Relaxed structures: Fm-3m Ba2MgWO6(100) on P-4m2 AlGaAs2(001) [zincblende (100)]

1 cell of Ba2MgWO6(100) on 2 of AlGaAs2(001), with [01-1] along [110]; the film is strained by −1.0% and −1.0% in the plane and +1.1% along its normal. The learned potential PET-MAD placed the film on the substrate, for up to three pairs of terminations. DFT then relaxed up to 6 Å on each side of the interface, with the rest of the substrate held and the rest of the film rigid, and the same atoms of each slab alone.

The interface (8 Al, 16 As, 10 Ba, 8 Ga, 5 Mg, 30 O and 5 W atoms), relaxed in r2SCAN+rVV10:
82
Lattice="3.9959 3.9959 0 -3.9959 3.9959 0 0 0 56" pbc="T T F"
Ga 0 0 7.36
As -0.003 2.283 7.409
As 0 5.709 7.412
Al -1.999 5.991 8.903
Al 1.997 5.99 8.905
As -2.003 3.994 10.342
As 2.004 3.992 10.341
Ga 0 0 11.754
Ga 0 3.996 11.754
As 0 1.998 13.175
As 0 5.994 13.175
Al -1.998 1.998 14.59
Al 1.998 1.998 14.59
As -1.998 3.996 16.006
As 1.998 3.996 16.006
Ga 0 0 17.426
Ga 0 3.996 17.426
As 0 1.998 18.847
As 0 5.994 18.847
Al -1.998 1.998 20.262
Al 1.998 1.998 20.262
As -1.998 3.996 21.677
As 1.998 3.996 21.677
Ga 0 0.001 23.099
Ga 0 3.997 23.089
As 0 2.006 24.508
As 0 5.988 24.508
Al -1.997 2 25.92
Al 1.998 2 25.92
As -2.234 3.998 27.39
As 2.235 3.998 27.39
Ga 0 4 28.164
O 0.001 4.004 30.044
Ba -1.997 2.005 30.297
Ba 1.999 2.005 30.297
O 0.001 0.009 30.456
W 0.001 0.008 32.324
O -0.003 1.942 32.31
O -2.064 4.008 32.331
Mg 0.001 4.004 32.333
O 2.066 3.999 32.331
O 0.005 6.066 32.31
O 0.001 0.008 34.277
Ba -1.997 2.006 34.382
Ba 1.999 2.006 34.382
O 0.001 4.004 34.486
Mg 0.001 0.008 36.42
O 0.045 2.084 36.421
O -1.92 3.959 36.42
W 0.001 4.004 36.42
O 1.921 4.049 36.42
O -0.045 5.925 36.421
O 0.001 4.005 38.358
Ba -1.997 2.005 38.461
Ba 1.999 2.005 38.461
O 0.001 0.009 38.564
W 0.001 0.008 40.502
O -0.045 1.929 40.503
O -2.074 4.049 40.502
Mg 0.001 4.004 40.502
O 2.076 3.959 40.502
O 0.045 6.08 40.503
O 0.001 0.009 42.44
Ba -1.997 2.005 42.543
Ba 1.999 2.005 42.543
O 0.001 4.005 42.646
Mg 0.001 0.007 44.528
O 0.009 2.084 44.577
O -1.918 3.994 44.578
W 0 4.004 44.586
O 1.92 4.011 44.579
O -0.008 5.922 44.58
O 0 4.002 46.524
O 0.003 0.007 46.643
Ba -1.994 2.005 46.673
Ba 2 2.005 46.671
W 0.003 0.007 48.477
Mg 0.004 4.003 48.642
O 0.001 1.884 48.656
O -2.117 4.004 48.655
O 2.121 4.003 48.652
O 0.003 6.12 48.652

The strained slab of Fm-3m Ba2MgWO6(100) alone (10 Ba, 5 Mg, 30 O and 5 W atoms), relaxed in r2SCAN+rVV10:
50
Lattice="3.9959 3.9959 0 -3.9959 3.9959 0 0 0 32" pbc="T T F"
O -0.003 3.995 6.758
Ba -1.989 2.018 6.939
Ba 1.998 2.015 6.939
O 0.002 0.015 6.983
Mg 0.002 4.01 8.814
W 0.002 0.013 8.924
O -0.002 1.929 8.922
O -2.078 4.012 8.92
O 2.081 4.006 8.918
O 0.005 6.088 8.916
O 0.001 0.011 10.861
Ba -1.996 2.011 10.977
Ba 2 2.011 10.977
O 0.002 4.01 11.078
Mg 0.002 0.013 13.007
O 0.046 2.089 13.008
O -1.919 3.964 13.007
W 0.002 4.009 13.007
O 1.922 4.054 13.006
O -0.044 5.93 13.008
O 0.002 4.01 14.945
Ba -1.996 2.01 15.048
Ba 1.999 2.01 15.048
O 0.002 0.014 15.151
W 0.002 0.013 17.089
O -0.044 1.934 17.09
Mg 0.002 4.009 17.089
O 2.077 3.964 17.089
O -2.074 4.054 17.088
O 0.046 6.085 17.09
O 0.002 0.014 19.027
Ba -1.996 2.01 19.13
Ba 2 2.01 19.13
O 0.002 4.01 19.233
Mg 0.001 0.012 21.115
O 0.01 2.089 21.164
O -1.918 3.999 21.165
W 0.001 4.009 21.173
O 1.921 4.016 21.166
O -0.008 5.927 21.166
O 0.001 4.007 23.11
O 0.004 0.012 23.23
Ba -1.993 2.009 23.26
Ba 2.001 2.01 23.258
W 0.004 0.012 25.063
O 0.002 1.889 25.243
O -2.116 4.009 25.242
Mg 0.004 4.008 25.229
O 2.122 4.008 25.239
O 0.003 6.125 25.239

The interface (8 Al, 16 As, 10 Ba, 8 Ga, 5 Mg, 30 O and 5 W atoms), relaxed in r2SCAN+rVV10:
82
Lattice="3.9959 3.9959 0 -3.9959 3.9959 0 0 0 56" pbc="T T F"
Ga 0 0 7.393
As -0.003 2.283 7.442
As 0 5.709 7.445
Al -1.999 5.991 8.936
Al 1.997 5.99 8.938
As -2.003 3.994 10.374
As 2.004 3.992 10.374
Ga 0 0 11.787
Ga 0 3.996 11.787
As 0 1.998 13.208
As 0 5.994 13.208
Al -1.998 1.998 14.623
Al 1.998 1.998 14.623
As -1.998 3.996 16.038
As 1.998 3.996 16.038
Ga 0 0 17.459
Ga 0 3.996 17.459
As 0 1.998 18.88
As 0 5.994 18.88
Al -1.998 1.998 20.295
Al 1.998 1.998 20.295
As -1.998 3.996 21.71
As 1.998 3.996 21.71
Ga 0.001 3.996 23.118
Ga 3.994 3.996 23.136
As -0.008 2.012 24.543
As -0.008 5.98 24.543
Al 1.989 2.02 25.963
Al 1.989 5.973 25.963
As -2.216 3.996 27.407
As 2.288 3.996 27.386
Ga 0.047 3.996 28.083
O -0.02 3.997 29.963
O -1.964 2.134 30.187
W -2.124 3.997 30.199
Mg 2.055 3.997 30.153
O -1.964 5.86 30.186
O -3.927 3.997 30.277
Ba -0.004 2.036 32.142
O -1.905 3.997 32.082
Ba -0.004 5.958 32.142
O 1.986 3.997 32.27
O 2.016 2.078 34.211
Mg -1.984 3.997 34.228
O 0.093 3.994 34.22
W 2.014 3.997 34.206
O 3.935 4 34.181
O 2.01 5.917 34.21
O 2.018 3.998 36.141
Ba 0.02 1.998 36.245
Ba 0.02 5.994 36.244
O -1.978 3.998 36.347
O -1.934 2.078 38.286
O -3.899 3.952 38.285
W -1.978 3.997 38.285
O -0.057 4.043 38.285
Mg 2.018 3.997 38.285
O -2.024 5.918 38.286
O -1.977 3.998 40.223
Ba 0.02 1.998 40.326
Ba 0.02 5.994 40.327
O 2.018 3.998 40.429
O 2.062 2.078 42.368
Mg -1.978 3.997 42.367
O 0.097 3.952 42.367
W 2.018 3.997 42.367
O 3.938 4.043 42.367
O 1.972 5.918 42.368
O 2.017 3.998 44.291
Ba 0.021 2 44.399
Ba 0.02 5.996 44.398
O -1.978 3.997 44.512
W -1.978 3.998 46.447
O -1.971 2.08 46.456
O -3.893 3.987 46.457
O -0.062 4.005 46.457
O -1.987 5.912 46.459
Mg 2.018 3.997 46.564
Ba 0.021 1.999 48.434
O -1.979 3.995 48.387
Ba 0.022 5.994 48.435
O 2.014 3.998 48.622

The strained slab of Fm-3m Ba2MgWO6(100) alone (10 Ba, 5 Mg, 30 O and 5 W atoms), relaxed in r2SCAN+rVV10:
50
Lattice="3.9959 3.9959 0 -3.9959 3.9959 0 0 0 32" pbc="T T F"
O -1.988 2.12 6.755
O -3.865 3.997 6.755
O -0.111 3.997 6.755
Mg 2.008 3.997 6.765
O -1.988 5.874 6.754
W -1.988 3.997 6.936
Ba 0.01 1.999 8.739
Ba 0.01 5.995 8.739
O -1.988 3.997 8.765
O 2.007 3.997 8.885
O 2.01 2.077 10.831
O 0.087 3.994 10.83
W 2.007 3.997 10.826
O 3.927 4 10.83
O 2.004 5.917 10.83
Mg -1.989 3.997 10.887
O 2.008 3.998 12.765
Ba 0.009 1.998 12.868
Ba 0.009 5.995 12.868
O -1.989 3.998 12.971
O -1.944 2.078 14.91
O -3.91 3.953 14.909
W -1.989 3.997 14.909
O -0.068 4.043 14.908
Mg 2.007 3.997 14.909
O -2.035 5.918 14.91
O -1.988 3.998 16.847
Ba 0.009 1.999 16.95
Ba 0.009 5.994 16.95
O 2.007 3.998 17.053
O 2.051 2.078 18.992
Mg -1.989 3.997 18.991
O 0.086 3.953 18.991
W 2.007 3.997 18.991
O 3.928 4.043 18.99
O 1.961 5.918 18.992
O 2.006 3.998 20.915
Ba 0.01 2 21.022
Ba 0.009 5.996 21.022
O -1.989 3.997 21.136
O -1.982 2.081 23.079
O -3.904 3.987 23.081
W -1.989 3.998 23.071
O -0.073 4.005 23.081
O -1.997 5.912 23.082
Mg 2.007 3.997 23.188
O -1.99 3.995 25.011
Ba 0.01 2 25.058
Ba 0.012 5.994 25.058
O 2.003 3.998 25.245

The interface (8 Al, 16 As, 10 Ba, 8 Ga, 5 Mg, 30 O and 5 W atoms), relaxed in r2SCAN+rVV10:
82
Lattice="3.9959 3.9959 0 -3.9959 3.9959 0 0 0 56" pbc="T T F"
Ga 0 0 6.559
As -0.003 2.283 6.608
As 0 5.709 6.611
Al -1.999 5.991 8.103
Al 1.997 5.99 8.105
As -2.003 3.994 9.541
As 2.004 3.992 9.54
Ga 0 0 10.954
Ga 0 3.996 10.954
As 0 1.998 12.375
As 0 5.994 12.375
Al -1.998 1.998 13.79
Al 1.998 1.998 13.79
As -1.998 3.996 15.205
As 1.998 3.996 15.205
Ga 0 0 16.626
Ga 0 3.996 16.626
As 0 1.998 18.047
As 0 5.994 18.047
Al -1.998 1.998 19.461
Al 1.998 1.998 19.461
As -1.998 3.996 20.876
As 1.998 3.996 20.876
Ga -0.003 0.004 22.301
Ga 0.005 4 22.287
As 0.003 2.014 23.711
As 0.007 5.988 23.708
Al -1.993 2.029 25.127
Al -1.99 5.991 25.12
As 2.28 4.012 26.548
As -2.223 4.008 26.644
Ga 0.048 4.009 27.292
O 0.139 4.103 29.189
Ba -1.809 6.128 29.254
O 0.223 2.184 31.136
W 0.171 4.114 31.128
O 0.133 6.045 31.132
O -1.757 4.145 31.182
O 2.104 4.088 31.157
Mg -3.818 4.117 31.333
Ba -1.823 2.116 33.136
O 0.179 4.114 33.063
Ba -1.823 6.114 33.214
O -3.824 4.115 33.328
O 0.129 2.039 35.258
W -3.821 4.114 35.257
Mg 0.174 4.115 35.257
O 2.249 4.07 35.257
O -1.901 4.16 35.257
O 0.219 6.191 35.258
O -3.821 4.116 37.195
Ba -1.824 2.116 37.298
Ba -1.824 6.111 37.298
O 0.174 4.116 37.401
O 0.219 2.195 39.34
Mg -3.821 4.115 39.339
O -1.747 4.07 39.339
W 0.174 4.114 39.339
O 2.095 4.16 39.339
O 0.129 6.035 39.34
O 0.175 4.116 41.277
Ba -1.824 2.115 41.38
Ba -1.824 6.112 41.38
O -3.822 4.116 41.483
O 0.129 2.039 43.422
W -3.821 4.114 43.421
Mg 0.174 4.115 43.421
O 2.249 4.07 43.421
O -1.901 4.16 43.421
O 0.219 6.191 43.422
O -3.821 4.114 45.342
Ba -1.825 2.116 45.539
Ba -1.824 6.114 45.458
O 0.175 4.114 45.628
Mg -3.821 4.115 47.316
O 0.228 2.162 47.556
W 0.173 4.115 47.623
O 2.127 4.068 47.555
O -1.778 4.158 47.559
O 0.12 6.066 47.554
Ba -1.822 6.117 49.335
O 0.179 4.118 49.454

The strained slab of Fm-3m Ba2MgWO6(100) alone (10 Ba, 5 Mg, 30 O and 5 W atoms), relaxed in r2SCAN+rVV10:
50
Lattice="3.9959 3.9959 0 -3.9959 3.9959 0 0 0 33.6" pbc="T T F"
O 0.21 4.146 6.674
Ba -1.79 6.144 6.807
W 0.208 4.145 8.511
O 0.261 2.193 8.572
O 2.16 4.097 8.572
O -1.743 4.192 8.571
O 0.155 6.096 8.573
Mg -3.788 4.145 8.825
O 0.208 4.145 10.502
Ba -1.79 2.146 10.594
Ba -1.79 6.143 10.683
O -3.788 4.145 10.79
O 0.162 2.069 12.719
W -3.788 4.144 12.718
Mg 0.208 4.144 12.718
O 2.283 4.1 12.718
O -1.867 4.19 12.718
O 0.252 6.221 12.719
O -3.788 4.145 14.656
Ba -1.79 2.146 14.759
Ba -1.79 6.141 14.759
O 0.208 4.145 14.862
O 0.252 2.225 16.801
Mg -3.788 4.144 16.8
O -1.713 4.1 16.8
W 0.208 4.144 16.8
O 2.128 4.19 16.8
O 0.162 6.065 16.801
O 0.208 4.145 18.738
Ba -1.79 2.145 18.841
Ba -1.79 6.141 18.841
O -3.788 4.145 18.944
O 0.162 2.069 20.883
W -3.788 4.144 20.882
Mg 0.208 4.144 20.882
O 2.283 4.1 20.882
O -1.867 4.19 20.882
O 0.252 6.221 20.883
O -3.788 4.143 22.803
Ba -1.791 6.143 22.919
Ba -1.791 2.146 23
O 0.209 4.144 23.089
Mg -3.787 4.145 24.777
O 0.261 2.191 25.017
O 2.161 4.098 25.016
O -1.744 4.188 25.02
O 0.154 6.095 25.015
W 0.207 4.145 25.084
Ba -1.789 6.147 26.796
O 0.213 4.148 26.915
